Relaxed structures from a DFT study of H2O2 adsorbed on α-cristobalite SiO2(101) with 4.9 Si-CH3 per nm²

They can include metastable forms and reference structures, such as a clean host or a free molecule. Learned potentials proposed many of the starting structures, and made any amorphous part.

A slab (C8H34O58Si32), relaxed in r2SCAN+rVV10 with the first 40 atoms held:
132
Lattice="12.8567 0 0 -2.0524 12.6918 0 0 0 26" pbc="T T F"
H 7.08 2.814 5
H 3.353 5.987 5
H -0.375 9.16 5
H 8.755 12.333 5
H 1.73 0.184 5.474
H 10.859 3.357 5.474
H 7.132 6.53 5.474
H 3.405 9.703 5.474
O 5.86 1.102 6.332
O 2.133 4.275 6.332
O 11.262 7.448 6.332
O 7.535 10.621 6.332
Si 6.589 2.542 6.355
Si 2.862 5.715 6.355
Si -0.866 8.888 6.355
Si 8.264 12.061 6.355
Si 2.254 0.294 6.843
O 9.267 0.518 6.773
Si 11.383 3.467 6.843
O 5.539 3.691 6.773
Si 7.656 6.64 6.843
O 1.812 6.864 6.773
Si 3.929 9.813 6.843
O 10.941 10.037 6.773
O 0 2.816 6.898
O 9.129 5.989 6.898
O 5.402 9.162 6.898
O 1.675 12.335 6.898
Si 5.232 0.017 7.345
O 2.383 1.84 7.29
Si 1.505 3.19 7.345
O 11.512 5.013 7.29
Si 10.634 6.363 7.345
O 7.785 8.186 7.29
Si 6.907 9.536 7.345
O 4.058 11.358 7.29
O 7.806 2.577 7.414
O 4.078 5.75 7.414
O 0.351 8.923 7.414
O 9.48 12.096 7.414
Si 9.104 1.719 7.841
Si 5.375 4.893 7.841
Si 1.649 8.065 7.841
Si 10.777 11.24 7.843
O 10.407 2.673 7.866
O 6.681 5.845 7.864
O 2.953 9.019 7.865
O -0.772 12.189 7.866
O 5.273 0.627 8.843
O 1.547 3.83 8.833
O 10.69 6.966 8.842
O 6.943 10.161 8.836
O 8.908 1.108 9.322
O 5.158 4.297 9.321
O 1.433 7.468 9.321
O 10.56 10.664 9.336
Si 4.75 0.364 10.346
O 0.267 2.095 10.288
Si 1.009 3.532 10.324
Si 10.15 6.716 10.34
O 5.657 8.457 10.35
Si 6.409 9.884 10.333
O 9.366 5.307 10.393
O 1.947 11.628 10.39
O 9.144 7.917 10.721
Si 9.543 1.28 10.795
O 3.715 1.527 10.766
O 7.265 3.766 10.823
Si 5.804 4.452 10.792
O -0.036 4.673 10.787
O 3.55 6.941 10.819
Si 2.083 7.613 10.791
O -0.189 10.131 10.838
Si -1.647 10.817 10.804
O 5.383 11.05 10.768
O 11.009 0.602 10.885
O 9.685 2.835 11.205
O 5.966 6.003 11.224
O 2.222 9.164 11.233
Si 12.514 1.028 11.348
Si 5.037 7.335 11.344
O -1.499 12.36 11.271
O 5.973 0.412 11.407
O 2.215 3.551 11.403
Si 8.749 4.158 11.357
O 11.36 6.739 11.414
O 7.627 9.91 11.396
Si 1.308 10.501 11.366
O 4.829 3.708 11.84
O 1.121 6.848 11.832
Si 8.935 9.065 11.849
O 8.591 0.513 11.853
Si 3.54 2.722 11.854
Si -0.185 5.886 11.863
O 10.232 10.069 11.868
Si 5.222 12.242 11.864
C 12.475 1.743 13.044
H 11.634 2.437 13.107
C 8.668 4.673 13.125
C 4.963 7.921 13.091
C 1.221 11.062 13.121
H 4.135 8.623 13.204
H 0.41 11.783 13.24
H 0.524 2.305 13.273
H 7.815 5.334 13.284
H 8.323 12.264 13.254
H 5.875 8.429 13.407
H 9.563 5.201 13.456
H 7.986 7.578 13.546
C 8.771 8.335 13.527
H 2.141 11.54 13.46
C 3.37 2.085 13.572
C -0.356 5.307 13.601
H 10.123 10.953 13.564
C 5.038 11.612 13.58
H 2.555 1.369 13.675
H 11.679 4.606 13.742
H 4.227 10.889 13.667
H 12.348 0.971 13.805
H 8.534 3.796 13.763
H 4.786 7.082 13.769
H 9.707 7.845 13.807
H 1.016 10.215 13.781
H 4.295 1.588 13.872
H 0.564 4.813 13.921
H 5.961 11.125 13.901
O 8.363 11.542 13.902
H 3.192 2.905 14.271
H -0.521 6.162 14.261
H 8.54 9.093 14.274
O 9.761 11.512 14.277
H 4.84 12.433 14.271

A slab (C8H34O58Si32), relaxed in r2SCAN+rVV10 with the first 40 atoms held:
132
Lattice="12.8567 0 0 -2.0524 12.6918 0 0 0 26" pbc="T T F"
H 7.08 2.814 5
H 3.353 5.987 5
H -0.375 9.16 5
H 8.755 12.333 5
H 1.73 0.184 5.474
H 10.859 3.357 5.474
H 7.132 6.53 5.474
H 3.405 9.703 5.474
O 5.86 1.102 6.332
O 2.133 4.275 6.332
O 11.262 7.448 6.332
O 7.535 10.621 6.332
Si 6.589 2.542 6.355
Si 2.862 5.715 6.355
Si -0.866 8.888 6.355
Si 8.264 12.061 6.355
Si 2.254 0.294 6.843
O 9.267 0.518 6.773
Si 11.383 3.467 6.843
O 5.539 3.691 6.773
Si 7.656 6.64 6.843
O 1.812 6.864 6.773
Si 3.929 9.813 6.843
O 10.941 10.037 6.773
O 0 2.816 6.898
O 9.129 5.989 6.898
O 5.402 9.162 6.898
O 1.675 12.335 6.898
Si 5.232 0.017 7.345
O 2.383 1.84 7.29
Si 1.505 3.19 7.345
O 11.512 5.013 7.29
Si 10.634 6.363 7.345
O 7.785 8.186 7.29
Si 6.907 9.536 7.345
O 4.058 11.358 7.29
O 7.806 2.577 7.414
O 4.078 5.75 7.414
O 0.351 8.923 7.414
O 9.48 12.096 7.414
Si 9.103 1.72 7.84
Si 5.375 4.893 7.842
Si 1.648 8.066 7.841
Si 10.779 11.239 7.843
O 10.408 2.672 7.865
O 6.68 5.846 7.864
O 2.954 9.017 7.865
O -0.775 12.193 7.865
O 5.277 0.649 8.835
O 1.549 3.799 8.842
O 10.679 6.98 8.839
O 6.94 10.149 8.842
O 8.886 1.12 9.317
O 5.16 4.299 9.323
O 1.43 7.476 9.326
O 10.594 10.64 9.332
Si 4.721 0.384 10.326
Si 1.006 3.563 10.343
Si 10.123 6.724 10.33
Si 6.388 9.896 10.336
O 1.889 11.659 10.313
O 0.223 2.152 10.395
O 9.345 5.312 10.36
O 5.619 8.477 10.375
O 0.005 4.766 10.733
O 9.108 7.917 10.722
O 5.371 11.077 10.748
O 10.984 0.604 10.839
Si 9.524 1.293 10.789
O 3.699 1.556 10.755
O 7.259 3.777 10.842
Si 5.799 4.463 10.797
Si 2.063 7.652 10.799
Si -1.647 10.822 10.812
O 3.514 6.947 10.86
O -0.19 10.136 10.937
O 9.687 2.849 11.199
O 5.947 6.019 11.219
O 2.238 9.208 11.206
O -1.506 12.375 11.23
O 5.92 0.392 11.415
Si 12.467 1.009 11.369
O 2.213 3.587 11.42
Si 8.752 4.172 11.35
O 11.319 6.743 11.417
Si 5.011 7.342 11.363
O 7.601 9.928 11.41
Si 1.332 10.552 11.359
O 8.538 0.563 11.836
O 4.825 3.721 11.846
Si 8.913 9.075 11.841
Si 5.203 12.261 11.85
Si 3.532 2.741 11.857
Si -0.204 5.922 11.855
O 1.055 6.961 11.86
O 10.21 10.076 11.856
C 12.383 1.547 13.129
C 8.702 4.722 13.11
C 4.943 7.906 13.117
C 1.4 11.18 13.089
H 4.114 8.605 13.243
H 2.285 11.798 13.247
H 11.563 2.256 13.259
H 7.832 5.36 13.274
H -0.041 8.553 13.336
H 0.521 11.79 13.301
H 9.588 5.287 13.403
H 5.854 8.409 13.441
H 0.442 2.031 13.47
C 8.743 8.396 13.539
H 11.062 9.922 13.545
C 3.362 2.106 13.575
H 11.702 4.503 13.628
C -0.349 5.232 13.552
H 7.951 7.65 13.589
C 5.065 11.614 13.567
H 2.57 1.364 13.672
H 4.28 10.867 13.678
H 12.189 0.69 13.778
H 8.612 3.859 13.773
H 0.583 4.73 13.822
H 4.767 7.057 13.782
H 9.677 7.922 13.849
H 1.41 10.376 13.827
H 4.297 1.64 13.893
H 6.013 11.152 13.854
O -0.721 8.441 14.019
H 3.148 2.927 14.263
H -0.532 6.027 14.277
H 8.514 9.184 14.261
O -1.148 9.803 14.265
H 4.865 12.426 14.269

A slab (C8H34O58Si32), relaxed in r2SCAN+rVV10 with the first 40 atoms held:
132
Lattice="12.8567 0 0 -2.0524 12.6918 0 0 0 26" pbc="T T F"
H 7.08 2.814 5
H 3.353 5.987 5
H -0.375 9.16 5
H 8.755 12.333 5
H 1.73 0.184 5.474
H 10.859 3.357 5.474
H 7.132 6.53 5.474
H 3.405 9.703 5.474
O 5.86 1.102 6.332
O 2.133 4.275 6.332
O 11.262 7.448 6.332
O 7.535 10.621 6.332
Si 6.589 2.542 6.355
Si 2.862 5.715 6.355
Si -0.866 8.888 6.355
Si 8.264 12.061 6.355
Si 2.254 0.294 6.843
O 9.267 0.518 6.773
Si 11.383 3.467 6.843
O 5.539 3.691 6.773
Si 7.656 6.64 6.843
O 1.812 6.864 6.773
Si 3.929 9.813 6.843
O 10.941 10.037 6.773
O 0 2.816 6.898
O 9.129 5.989 6.898
O 5.402 9.162 6.898
O 1.675 12.335 6.898
Si 5.232 0.017 7.345
O 2.383 1.84 7.29
Si 1.505 3.19 7.345
O 11.512 5.013 7.29
Si 10.634 6.363 7.345
O 7.785 8.186 7.29
Si 6.907 9.536 7.345
O 4.058 11.358 7.29
O 7.806 2.577 7.414
O 4.078 5.75 7.414
O 0.351 8.923 7.414
O 9.48 12.096 7.414
Si 9.106 1.72 7.843
Si 5.375 4.893 7.841
Si 1.648 8.066 7.841
Si 10.778 11.239 7.84
O 10.408 2.675 7.865
O 6.681 5.845 7.865
O 2.953 9.018 7.865
O -0.774 12.191 7.865
O 5.268 0.628 8.842
O 1.548 3.818 8.836
O 10.675 6.97 8.843
O 6.942 10.154 8.841
O 8.922 1.116 9.327
O 5.161 4.296 9.321
O 1.434 7.47 9.322
O 10.562 10.647 9.323
Si 4.717 0.369 10.337
O 0.207 2.138 10.318
Si 0.99 3.553 10.325
Si 10.13 6.73 10.342
Si 6.396 9.893 10.337
O 9.355 5.314 10.395
O 5.642 8.467 10.364
O 1.895 11.643 10.371
O 3.692 1.547 10.744
O 9.122 7.926 10.733
Si 9.527 1.285 10.814
O 7.257 3.769 10.842
Si 5.797 4.456 10.795
O -0.032 4.726 10.752
O 3.536 6.948 10.838
Si 2.074 7.632 10.795
Si -1.661 10.817 10.796
O 5.365 11.064 10.751
O 10.988 0.593 10.931
O -0.209 10.114 10.854
O 9.682 2.842 11.223
O 5.956 6.008 11.222
O 2.221 9.186 11.22
O -1.487 12.376 11.202
Si 12.506 1.019 11.35
O 5.924 0.401 11.414
O 2.187 3.557 11.415
Si 8.745 4.167 11.366
O 11.34 6.759 11.418
Si 5.028 7.338 11.354
O 7.602 9.927 11.417
Si 1.287 10.51 11.36
O 8.537 0.537 11.842
Si 3.522 2.73 11.845
O 4.809 3.718 11.836
O 1.1 6.888 11.843
O 10.189 10.118 11.848
Si -0.198 5.914 11.851
Si 8.928 9.088 11.853
Si 5.189 12.246 11.855
H 8.708 11.867 13.008
C 12.54 1.623 13.096
C 8.669 4.7 13.13
C 4.961 7.906 13.107
C 1.217 11.07 13.117
H 4.143 8.618 13.231
H 11.594 2.107 13.347
H 0.485 2.343 13.265
H 7.818 5.368 13.278
H 0.345 11.712 13.263
H 5.88 8.394 13.432
H 2.101 11.633 13.419
H 9.567 5.229 13.452
C 8.773 8.395 13.547
H 2.568 1.335 13.646
C 3.36 2.078 13.558
H 11.705 4.51 13.646
C -0.373 5.269 13.566
H 7.998 7.63 13.603
H 4.186 10.884 13.647
C 5.005 11.599 13.565
H 12.687 0.784 13.779
H 8.53 3.832 13.778
H 4.77 7.059 13.771
H 9.72 7.934 13.839
H 1.112 10.211 13.783
H 4.299 1.609 13.862
H 0.569 4.821 13.892
H 5.929 11.107 13.875
O 8.311 11.822 13.893
H 3.148 2.888 14.26
H -0.613 6.08 14.257
H 8.547 9.183 14.265
H 4.817 12.418 14.263
O 9.467 11.479 14.706
H 9.46 12.226 15.318

A slab (C8H34O58Si32), relaxed in r2SCAN+rVV10 with the first 40 atoms held:
132
Lattice="12.8567 0 0 -2.0524 12.6918 0 0 0 26" pbc="T T F"
H 7.08 2.814 5
H 3.353 5.987 5
H -0.375 9.16 5
H 8.755 12.333 5
H 1.73 0.184 5.474
H 10.859 3.357 5.474
H 7.132 6.53 5.474
H 3.405 9.703 5.474
O 5.86 1.102 6.332
O 2.133 4.275 6.332
O 11.262 7.448 6.332
O 7.535 10.621 6.332
Si 6.589 2.542 6.355
Si 2.862 5.715 6.355
Si -0.866 8.888 6.355
Si 8.264 12.061 6.355
Si 2.254 0.294 6.843
O 9.267 0.518 6.773
Si 11.383 3.467 6.843
O 5.539 3.691 6.773
Si 7.656 6.64 6.843
O 1.812 6.864 6.773
Si 3.929 9.813 6.843
O 10.941 10.037 6.773
O 0 2.816 6.898
O 9.129 5.989 6.898
O 5.402 9.162 6.898
O 1.675 12.335 6.898
Si 5.232 0.017 7.345
O 2.383 1.84 7.29
Si 1.505 3.19 7.345
O 11.512 5.013 7.29
Si 10.634 6.363 7.345
O 7.785 8.186 7.29
Si 6.907 9.536 7.345
O 4.058 11.358 7.29
O 7.806 2.577 7.414
O 4.078 5.75 7.414
O 0.351 8.923 7.414
O 9.48 12.096 7.414
Si 9.103 1.72 7.84
Si 5.375 4.893 7.842
Si 1.649 8.066 7.842
Si 10.778 11.239 7.841
O 10.408 2.672 7.867
O 6.681 5.845 7.865
O 2.953 9.019 7.865
O -0.774 12.191 7.865
O 5.273 0.637 8.838
O 1.553 3.813 8.838
O 10.669 6.973 8.844
O 6.951 10.154 8.84
O 8.899 1.12 9.325
O 5.163 4.293 9.322
O 1.441 7.468 9.323
O 10.563 10.641 9.32
Si 4.765 0.359 10.343
O 0.282 2.092 10.335
Si 1.025 3.526 10.334
Si 10.147 6.698 10.346
Si 6.434 9.867 10.341
O 9.411 5.261 10.378
O 5.702 8.431 10.366
O 1.985 11.613 10.385
O 11.026 0.597 10.837
Si 9.556 1.261 10.79
O 3.719 1.505 10.783
O 7.281 3.755 10.814
Si 5.817 4.435 10.791
O -0.018 4.675 10.777
O 3.566 6.937 10.81
Si 2.098 7.608 10.791
O 9.108 7.853 10.781
O -0.156 10.112 10.786
Si -1.627 10.777 10.783
O 5.378 11.011 10.772
O 5.973 5.982 11.236
O 2.245 9.156 11.241
O -1.474 12.329 11.224
Si 12.527 0.977 11.341
O 9.678 2.801 11.26
Si 1.322 10.49 11.349
O 6.005 0.418 11.386
O 2.236 3.552 11.409
Si 8.762 4.145 11.359
O 11.373 6.736 11.404
Si 5.053 7.317 11.35
O 7.658 9.926 11.402
O 8.63 0.437 11.838
O 4.852 3.681 11.84
O 1.135 6.842 11.835
O 10.277 10.01 11.83
Si 3.553 2.71 11.861
Si -0.174 5.884 11.853
Si 8.962 9.06 11.866
Si 5.223 12.212 11.854
H 7.876 12.163 12.971
C 12.507 1.585 13.089
C 8.668 4.717 13.109
C 4.962 7.896 13.098
C 1.196 11.058 13.1
H 7.855 5.437 13.217
H 4.144 8.61 13.207
H 0.363 11.758 13.196
H 11.576 2.126 13.279
H 0.474 2.267 13.302
H 9.586 5.201 13.446
H 5.877 8.386 13.431
H 2.096 11.563 13.451
C 3.376 2.085 13.583
C -0.357 5.261 13.576
C 8.781 8.435 13.584
H 4.169 10.907 13.649
C 5.011 11.594 13.571
H 2.566 1.363 13.683
H 11.713 4.511 13.662
H 7.975 7.708 13.681
O 8.412 11.858 13.726
H 12.573 0.734 13.77
H 8.461 3.874 13.773
H 4.763 7.055 13.766
H 0.998 10.211 13.76
H 4.302 1.596 13.892
H 0.579 4.806 13.906
H 9.709 7.95 13.895
H 5.909 11.067 13.9
H 3.187 2.908 14.276
H -0.589 6.081 14.26
H 8.587 9.27 14.261
H 4.85 12.422 14.263
O 9.97 0.044 14.769
H 10.692 0.686 14.817
